Relaxed structures: P6/mmm YSi2(11-20) on I41/amd YPO4(100)

3 cells of YSi2(11-20) on 2 of YPO4(100), with [1-100] along [010]; the film is strained by +1.0% and −2.6% in the plane and +1.8% along its normal. The learned potential PET-MAD placed the film on the substrate, for up to three pairs of terminations. DFT then relaxed up to 6 Å on each side of the interface, with the rest of the substrate held and the rest of the film rigid, and the same atoms of each slab alone.

The interface (96 O, 24 P, 36 Si and 42 Y atoms), relaxed in r2SCAN+rVV10:
198
Lattice="0 6.8611 0 -12.0437 0 0 0 0 46.08" pbc="T T F"
O -6.538 0 6.994
O -0.516 0 6.994
O -7.014 3.429 6.995
O -0.992 3.429 6.995
P -7.546 0 8.116
P -1.524 0 8.116
O -8.552 1.186 8.106
O -2.53 1.186 8.106
O -11.021 2.244 8.105
O -4.999 2.244 8.105
P -12.027 3.431 8.115
P -6.005 3.431 8.115
O -11.023 4.618 8.101
O -5.001 4.618 8.101
O -8.551 5.674 8.103
O -2.529 5.674 8.103
Y -10.633 0 8.236
Y -4.612 0 8.236
Y -8.941 3.431 8.239
Y -2.919 3.431 8.239
O -6.895 3.432 9.404
O -0.873 3.432 9.404
O -6.655 6.86 9.404
O -0.633 6.86 9.404
O -9.563 3.433 10.422
O -3.541 3.433 10.422
O -10.011 6.859 10.422
O -3.989 6.859 10.422
P -9.042 0 11.622
Y -6.04 0.001 11.619
P -3.02 0 11.622
Y -0.018 0.001 11.619
O -8.088 1.206 11.624
O -2.066 1.206 11.624
O -11.485 2.226 11.624
O -5.463 2.226 11.624
P -10.53 3.431 11.623
Y -7.51 3.432 11.618
P -4.508 3.431 11.623
Y -1.488 3.432 11.618
O -11.486 4.636 11.627
O -5.464 4.636 11.627
O -8.086 5.656 11.625
O -2.064 5.656 11.625
O -9.989 0 12.833
O -3.967 0 12.833
O -9.582 3.431 12.833
O -3.56 3.431 12.833
O -6.571 0 13.856
O -0.549 0 13.856
O -6.978 3.431 13.856
O -0.956 3.431 13.856
Y -10.538 0 15.06
P -7.527 0 15.06
Y -4.516 0 15.06
P -1.505 0 15.06
O -8.484 1.204 15.06
O -2.462 1.204 15.06
O -11.087 2.227 15.06
O -5.065 2.227 15.06
Y -9.033 3.431 15.06
P -6.022 3.431 15.06
Y -3.011 3.431 15.06
P 0 3.431 15.06
O -11.087 4.634 15.06
O -5.065 4.634 15.06
O -8.484 5.658 15.06
O -2.462 5.658 15.06
O -6.571 0 16.263
O -0.549 0 16.263
O -6.978 3.431 16.263
O -0.956 3.431 16.263
O -9.989 0 17.287
O -3.967 0 17.287
O -9.582 3.431 17.287
O -3.56 3.431 17.287
P -9.033 0 18.49
Y -6.022 0 18.49
P -3.011 0 18.49
Y 0 0 18.49
O -8.076 1.204 18.49
O -2.054 1.204 18.49
O -11.495 2.227 18.49
O -5.473 2.227 18.49
P -10.538 3.431 18.49
Y -7.527 3.431 18.49
P -4.516 3.431 18.49
Y -1.505 3.431 18.49
O -11.495 4.634 18.49
O -5.473 4.634 18.49
O -8.076 5.658 18.49
O -2.054 5.658 18.49
O -9.989 0 19.694
O -3.967 0 19.694
O -9.582 3.431 19.694
O -3.56 3.431 19.694
O -6.571 0 20.718
O -0.549 0 20.718
O -6.978 3.431 20.718
O -0.956 3.431 20.718
Y -10.53 0.006 21.907
P -7.518 0.006 21.934
Y -4.515 0.005 21.925
P -1.498 0.006 21.929
O -8.479 1.212 21.918
O -2.453 1.215 21.917
O -11.089 2.232 21.933
O -5.066 2.234 21.939
Y -9.05 3.437 21.928
P -6.029 3.433 21.923
Y -3.014 3.436 21.92
P -0.007 3.435 21.934
O -11.094 4.641 21.928
O -5.07 4.637 21.938
O -8.478 5.659 21.928
O -2.452 5.659 21.929
O -6.552 0.013 23.132
O -0.529 0.015 23.13
O -7.014 3.432 23.111
O -0.959 3.436 23.15
O -9.963 0.026 24.094
O -3.904 0.031 24.1
O -9.659 3.471 24.209
O -3.552 3.458 24.171
Y -11.965 0.038 25.348
P -9.008 0.031 25.325
P -2.986 0.023 25.347
O -8.032 1.231 25.313
O -5.519 2.267 25.297
Y -7.567 3.452 25.289
P -4.572 3.476 25.329
O -5.553 4.659 25.26
O -8.033 5.694 25.319
O -1.985 5.693 25.347
Y -5.957 0.032 25.407
O -1.993 1.225 25.367
Y -1.572 3.454 25.378
O -11.513 2.284 25.531
P -10.531 3.481 25.488
O -11.544 4.653 25.529
O -9.987 0.047 26.477
O -3.959 0.018 26.501
O -9.484 3.529 26.617
O -3.705 3.537 26.589
Si -6.597 6.075 28.63
Si -6.589 1.588 28.666
Y -4.386 3.797 28.85
Si -2.31 1.563 28.865
Y -8.704 3.784 28.935
Si -10.591 6.043 28.946
Si -2.375 6.049 28.879
Si -10.643 1.539 28.972
Y -0.456 3.816 29.276
Y -8.493 0.372 30.841
Y -4.53 0.388 30.752
Si -6.512 2.653 30.81
Si -6.501 5 30.758
Si -2.522 2.629 30.938
Si -10.509 2.626 31.012
Si -10.505 4.968 31.011
Si -2.525 4.98 30.951
Y -0.496 0.357 31.077
Si -6.502 1.501 32.873
Si -6.503 6.038 32.879
Si -10.488 1.482 33.01
Si -2.542 1.499 32.965
Y -8.483 3.779 32.984
Y -4.525 3.787 32.963
Y -0.496 3.775 33.035
Si -10.489 6.069 33.027
Si -2.536 6.068 32.995
Y -8.516 0.326 34.981
Y -4.501 0.326 34.981
Y -0.486 0.326 34.981
Si -10.518 2.608 35.005
Si -6.503 2.608 35.005
Si -2.489 2.608 35.005
Si -10.522 4.907 35.007
Si -6.508 4.907 35.007
Si -2.493 4.907 35.007
Si -10.527 1.508 37.049
Si -6.513 1.508 37.049
Si -2.498 1.508 37.049
Y -8.518 3.758 37.075
Y -4.503 3.758 37.075
Y -0.488 3.758 37.075
Si -10.525 6.008 37.052
Si -6.511 6.008 37.052
Si -2.496 6.008 37.052
Y -8.52 0.332 38.87
Y -4.505 0.332 38.87
Y -0.49 0.332 38.87
Si -10.524 2.561 39.154
Si -6.51 2.561 39.154
Si -2.495 2.561 39.154
Si -10.524 4.96 39.156
Si -6.509 4.96 39.156
Si -2.494 4.96 39.156

The strained slab of P6/mmm YSi2(11-20) alone (36 Si and 18 Y atoms), relaxed in r2SCAN+rVV10:
54
Lattice="0 6.8611 0 -12.0437 0 0 0 0 24" pbc="T T F"
Si -10.47 1.623 6.866
Si -6.455 1.623 6.866
Si -2.441 1.623 6.867
Si -10.469 6.1 6.866
Si -6.454 6.1 6.866
Si -2.44 6.1 6.866
Y -8.462 3.861 7.147
Y -4.447 3.861 7.147
Y -0.433 3.861 7.147
Y -8.462 0.429 8.948
Y -4.447 0.429 8.948
Y -0.433 0.429 8.948
Si -10.468 2.686 8.958
Si -6.454 2.686 8.958
Si -2.439 2.686 8.958
Si -10.47 5.034 8.957
Si -6.455 5.034 8.957
Si -2.44 5.034 8.957
Si -10.471 1.568 10.988
Si -6.456 1.568 10.988
Si -2.441 1.568 10.988
Y -8.461 3.854 11.014
Y -4.446 3.854 11.014
Y -0.432 3.855 11.014
Si -10.468 6.141 10.992
Si -6.454 6.14 10.992
Si -2.439 6.141 10.992
Y -8.462 0.419 12.991
Y -4.448 0.419 12.991
Y -0.433 0.419 12.991
Si -10.464 2.701 13.015
Si -6.45 2.701 13.015
Si -2.435 2.701 13.015
Si -10.469 5 13.017
Si -6.454 5 13.017
Si -2.44 5 13.017
Si -10.474 1.602 15.058
Si -6.459 1.602 15.058
Si -2.444 1.602 15.058
Y -8.464 3.852 15.084
Y -4.449 3.852 15.084
Y -0.435 3.852 15.084
Si -10.472 6.102 15.061
Si -6.457 6.102 15.061
Si -2.443 6.102 15.061
Y -8.466 0.426 16.88
Y -4.451 0.426 16.88
Y -0.437 0.426 16.88
Si -10.471 2.655 17.163
Si -6.456 2.655 17.163
Si -2.442 2.655 17.163
Si -10.47 5.053 17.166
Si -6.455 5.053 17.166
Si -2.441 5.053 17.166
